Relaxed structures from a DFT study of the bcc W(110) / one sheet of graphene / bcc W(110) junction

They can include metastable forms and reference structures, such as a clean host or a free molecule. Learned potentials proposed many of the starting structures, and made any amorphous part.

The stack (C22W80), relaxed in r2SCAN+rVV10 under constraints:
102
Lattice="6.4087 0 0 0.232 8.8901 0 0 0 36" pbc="T T F"
W 1.602 0 6.5
W 4.806 0 6.5
W 0.058 2.223 6.5
W 3.262 2.223 6.5
W 1.718 4.445 6.5
W 4.922 4.445 6.5
W 0.174 6.668 6.5
W 3.378 6.668 6.5
W 0 0 8.729
W 3.204 0 8.729
W 1.66 2.223 8.729
W 4.864 2.223 8.729
W 0.116 4.445 8.729
W 3.32 4.445 8.729
W 1.776 6.668 8.729
W 4.98 6.668 8.729
W 4.806 0.001 10.963
W 0.059 2.219 10.961
W 3.26 2.22 10.966
W 1.717 4.446 10.959
W 4.925 4.445 10.955
W 0.178 6.67 10.966
W 3.38 6.67 10.963
W 1.833 8.889 10.962
W 0.001 0.009 13.21
W 1.671 2.222 13.183
W 4.857 2.234 13.184
W 6.522 4.436 13.179
W 3.32 4.453 13.161
W 1.774 6.67 13.191
W 4.973 6.665 13.176
W 3.435 8.881 13.2
W 4.79 0.006 15.324
W 1.776 4.445 15.344
W 4.922 4.445 15.344
W 1.574 0.026 15.386
W 0.08 2.221 15.428
W 3.273 2.216 15.362
W 3.391 6.689 15.412
W 6.558 6.694 15.384
C 0.646 3.908 17.429
C 6.111 5.047 17.416
C 2.425 5.596 17.469
C 0.17 2.547 17.628
C 2.033 4.197 17.567
C 4.735 4.725 17.593
C 3.818 5.883 17.611
C 1.145 1.452 17.685
C 6.526 6.429 17.669
C 1.497 6.673 17.815
C 2.538 1.789 17.969
C 2.949 3.14 18
C 4.223 7.145 18.149
C 5.318 2.381 18.338
C 4.344 3.476 18.282
C 5.602 7.389 18.296
C 0.753 0.203 18.373
C 3.455 0.731 18.399
C 1.902 7.934 18.355
C 4.842 1.02 18.536
C 3.295 8.222 18.496
C 6.018 8.771 18.549
W 5.409 2.707 20.538
W 0.567 0.482 20.621
W 3.713 0.482 20.621
W 2.217 2.711 20.602
W 0.699 4.921 20.641
W 3.915 4.901 20.579
W 2.33 7.128 20.553
W 5.572 7.123 20.581
W 2.17 0.474 22.804
W 5.375 0.491 22.786
W 0.632 2.693 22.782
W 3.818 2.705 22.782
W 2.286 4.936 22.765
W 5.488 4.918 22.755
W 3.947 7.147 22.775
W 0.748 7.152 22.789
W 0.564 0.483 25.011
W 3.772 0.481 25.007
W 2.229 2.708 25
W 5.431 2.709 25.004
W 0.684 4.927 25.003
W 3.889 4.929 25.003
W 2.341 7.148 25.002
W 5.543 7.148 24.999
W 2.169 0.483 27.236
W 5.373 0.483 27.236
W 0.625 2.706 27.236
W 3.829 2.706 27.236
W 2.285 4.928 27.236
W 5.489 4.928 27.236
W 0.741 7.151 27.236
W 3.945 7.151 27.236
W 0.567 0.483 29.466
W 3.771 0.483 29.466
W 2.227 2.706 29.466
W 5.431 2.706 29.466
W 0.683 4.928 29.466
W 3.887 4.928 29.466
W 2.343 7.151 29.466
W 5.547 7.151 29.466

The stack (C22W80), relaxed in r2SCAN+rVV10 under constraints:
102
Lattice="6.4087 0 0 0.232 8.8901 0 0 0 36" pbc="T T F"
W 1.602 0 6.5
W 4.806 0 6.5
W 0.058 2.223 6.5
W 3.262 2.223 6.5
W 1.718 4.445 6.5
W 4.922 4.445 6.5
W 0.174 6.668 6.5
W 3.378 6.668 6.5
W 0 0 8.729
W 3.204 0 8.729
W 1.66 2.223 8.729
W 4.864 2.223 8.729
W 0.116 4.445 8.729
W 3.32 4.445 8.729
W 1.776 6.668 8.729
W 4.98 6.668 8.729
W 1.601 0.001 10.963
W 4.805 -0.001 10.962
W 3.263 2.219 10.962
W 6.465 2.22 10.966
W 1.721 4.445 10.955
W 4.922 4.447 10.959
W 0.176 6.67 10.964
W 3.383 6.67 10.966
W 3.206 0.01 13.211
W 1.653 2.235 13.184
W 4.876 2.223 13.183
W 3.318 4.437 13.179
W 6.524 4.454 13.162
W 1.769 6.666 13.177
W 4.979 6.671 13.191
W 6.639 8.882 13.201
W 1.586 0.007 15.325
W 1.718 4.446 15.345
W 4.98 4.446 15.344
W 4.778 0.027 15.386
W 0.068 2.218 15.364
W 3.284 2.222 15.428
W 0.188 6.691 15.413
W 3.355 6.695 15.385
C 3.851 3.906 17.429
C 2.907 5.046 17.417
C 5.63 5.594 17.471
C 3.375 2.545 17.628
C 5.238 4.195 17.567
C 1.531 4.724 17.594
C 0.614 5.881 17.611
C 4.35 1.45 17.683
C 3.323 6.427 17.671
C 4.702 6.67 17.822
C 5.744 1.786 17.965
C 6.155 3.137 17.996
C 1.019 7.146 18.141
C 2.114 2.379 18.338
C 1.14 3.474 18.281
C 2.398 7.388 18.295
C 3.958 0.201 18.372
C 0.251 0.73 18.398
C 5.107 7.933 18.355
C 1.639 1.018 18.536
C 6.5 8.22 18.494
C 2.814 8.769 18.549
W 2.205 2.703 20.537
W 0.509 0.479 20.621
W 3.772 0.478 20.621
W 5.421 2.707 20.604
W 0.711 4.898 20.581
W 3.903 4.918 20.641
W 2.367 7.119 20.582
W 5.535 7.124 20.553
W 2.171 0.488 22.787
W 5.374 0.471 22.804
W 0.614 2.701 22.783
W 3.837 2.689 22.782
W 2.284 4.915 22.756
W 5.491 4.933 22.766
W 0.743 7.143 22.775
W 3.952 7.148 22.789
W 0.568 0.477 25.007
W 3.769 0.479 25.011
W 2.227 2.705 25.004
W 5.434 2.704 25
W 0.685 4.925 25.004
W 3.888 4.923 25.003
W 2.339 7.144 25
W 5.546 7.144 25.003
W 2.17 0.479 27.237
W 5.374 0.479 27.237
W 0.625 2.701 27.237
W 3.83 2.701 27.237
W 2.286 4.924 27.237
W 5.49 4.924 27.237
W 0.741 7.146 27.237
W 3.946 7.146 27.237
W 0.567 0.479 29.466
W 3.772 0.479 29.466
W 2.228 2.701 29.466
W 5.432 2.701 29.466
W 0.683 4.924 29.466
W 3.888 4.924 29.466
W 2.344 7.146 29.466
W 5.548 7.146 29.466

The stack (C22W80), relaxed in r2SCAN+rVV10 under constraints:
102
Lattice="6.4087 0 0 0.232 8.8901 0 0 0 36" pbc="T T F"
W 1.602 0 6.5
W 4.806 0 6.5
W 0.058 2.223 6.5
W 3.262 2.223 6.5
W 1.718 4.445 6.5
W 4.922 4.445 6.5
W 0.174 6.668 6.5
W 3.378 6.668 6.5
W 0 0 8.729
W 3.204 0 8.729
W 1.66 2.223 8.729
W 4.864 2.223 8.729
W 0.116 4.445 8.729
W 3.32 4.445 8.729
W 1.776 6.668 8.729
W 4.98 6.668 8.729
W 4.803 0 10.955
W 3.26 2.227 10.96
W 6.465 2.226 10.966
W 1.718 4.447 10.962
W 4.923 4.446 10.964
W 3.373 6.665 10.966
W 6.577 6.665 10.963
W 1.832 8.889 10.957
W 3.208 0.015 13.173
W 1.643 2.224 13.177
W 4.869 2.215 13.183
W 3.315 4.436 13.206
W 6.52 4.459 13.206
W 1.78 6.667 13.19
W 4.981 6.67 13.188
W 0.234 8.876 13.166
W 4.798 0.003 15.343
W 4.94 4.453 15.342
W 1.782 8.886 15.345
W 3.23 2.232 15.402
W 6.445 2.228 15.356
W 1.757 4.429 15.378
W 6.549 6.643 15.443
W 3.376 6.654 15.36
C 2.594 0.603 17.426
C 3.764 8.354 17.419
C 1.055 7.814 17.524
C 1.204 0.322 17.553
C 3.069 1.963 17.59
C 2.094 3.059 17.617
C 6.067 7.545 17.553
C 5.144 8.683 17.595
C 5.671 6.183 17.763
C 3.339 7.016 17.787
C 0.701 2.726 17.911
C 0.287 1.382 17.964
C 4.29 5.982 18.09
C 1.959 6.816 18.115
C 5.303 1.05 18.259
C 4.328 2.145 18.287
C 6.194 3.786 18.325
C 2.485 4.315 18.282
C 1.562 5.453 18.325
C 0.166 5.184 18.354
C 4.803 3.505 18.451
C 3.865 4.644 18.459
W 1.08 6.355 20.434
W 0.953 1.88 20.523
W 4.167 1.876 20.475
W 2.6 4.105 20.534
W 5.848 4.112 20.532
W 4.254 6.344 20.518
W 2.69 8.545 20.536
W 5.872 8.569 20.5
W 2.528 1.893 22.694
W 5.754 1.884 22.701
W 0.987 4.122 22.712
W 4.189 4.093 22.704
W 2.648 6.329 22.69
W 5.85 6.331 22.688
W 1.109 8.539 22.672
W 4.314 8.561 22.671
W 0.932 1.882 24.912
W 4.137 1.88 24.918
W 2.594 4.108 24.922
W 5.797 4.109 24.92
W 1.052 6.333 24.915
W 4.256 6.333 24.912
W 2.706 8.552 24.913
W 5.911 8.551 24.916
W 2.532 1.884 27.149
W 5.737 1.884 27.149
W 0.988 4.106 27.149
W 4.192 4.106 27.149
W 2.648 6.329 27.149
W 5.853 6.329 27.149
W 1.104 8.551 27.149
W 4.308 8.551 27.149
W 0.93 1.884 29.378
W 4.134 1.884 29.378
W 2.59 4.106 29.378
W 5.795 4.106 29.378
W 1.046 6.329 29.378
W 4.25 6.329 29.378
W 2.706 8.551 29.378
W 5.911 8.551 29.378

One of the parted halves (C22W40), relaxed in r2SCAN+rVV10 with the first 16 atoms held:
62
Lattice="6.4087 0 0 0.232 8.8901 0 0 0 36" pbc="T T F"
W 1.602 0 6.5
W 4.806 0 6.5
W 0.058 2.223 6.5
W 3.262 2.223 6.5
W 1.718 4.445 6.5
W 4.922 4.445 6.5
W 0.174 6.668 6.5
W 3.378 6.668 6.5
W 0 0 8.729
W 3.204 0 8.729
W 1.66 2.223 8.729
W 4.864 2.223 8.729
W 0.116 4.445 8.729
W 3.32 4.445 8.729
W 1.776 6.668 8.729
W 4.98 6.668 8.729
W 1.604 0.007 10.966
W 4.808 0.003 10.964
W 3.261 2.224 10.965
W 6.465 2.22 10.966
W 1.716 4.44 10.963
W 4.921 4.447 10.958
W 0.176 6.675 10.961
W 3.378 6.668 10.958
W 3.209 0.003 13.195
W 6.404 0.01 13.206
W 1.662 2.221 13.209
W 4.86 2.224 13.199
W 3.327 4.444 13.173
W 6.521 4.449 13.178
W 1.779 6.669 13.174
W 4.976 6.674 13.167
W 1.726 4.452 15.348
W 3.392 6.673 15.349
W 6.568 6.678 15.341
W 4.834 0.027 15.385
W 0.087 2.245 15.368
W 3.227 2.206 15.375
W 4.902 4.444 15.355
W 1.814 8.873 15.361
C 6.005 5.363 17.486
C 2.313 5.909 17.474
C 1.374 7.021 17.532
C 0.534 4.257 17.585
C 1.903 4.541 17.615
C 4.626 5.082 17.604
C 3.686 6.193 17.603
C 6.41 6.731 17.596
C 2.846 3.457 17.744
C 5.467 7.819 17.734
C 0.107 2.919 17.828
C 4.231 3.734 17.777
C 4.083 7.545 17.764
C 1.799 8.361 17.785
C 5.647 0.26 17.918
C 0.623 0.525 17.876
C 1.048 1.865 17.907
C 2.431 2.128 17.935
C 5.149 2.663 18.028
C 3.164 8.614 18.004
C 3.352 1.052 18.105
C 4.729 1.337 18.12

One of the parted halves (W40), relaxed in r2SCAN+rVV10 with the first 16 atoms held:
40
Lattice="6.4087 0 0 0.232 8.8901 0 0 0 36" pbc="T T F"
W 2.169 0.483 27.236
W 5.373 0.483 27.236
W 0.625 2.706 27.236
W 3.829 2.706 27.236
W 2.285 4.928 27.236
W 5.489 4.928 27.236
W 0.741 7.151 27.236
W 3.945 7.151 27.236
W 0.567 0.483 29.466
W 3.771 0.483 29.466
W 2.227 2.706 29.466
W 5.431 2.706 29.466
W 0.683 4.928 29.466
W 3.887 4.928 29.466
W 2.343 7.151 29.466
W 5.547 7.151 29.466
W 0.566 0.483 20.62
W 3.771 0.483 20.62
W 2.227 2.705 20.62
W 5.431 2.706 20.62
W 0.682 4.928 20.62
W 3.887 4.928 20.62
W 2.343 7.15 20.62
W 5.547 7.15 20.62
W 2.169 0.483 22.772
W 5.373 0.483 22.772
W 0.625 2.705 22.772
W 3.829 2.705 22.772
W 2.285 4.928 22.772
W 5.489 4.928 22.772
W 0.741 7.151 22.772
W 3.945 7.151 22.772
W 0.567 0.483 25.006
W 3.771 0.483 25.006
W 2.227 2.705 25.006
W 5.431 2.705 25.006
W 0.683 4.928 25.006
W 3.887 4.928 25.006
W 2.343 7.151 25.006
W 5.547 7.151 25.006
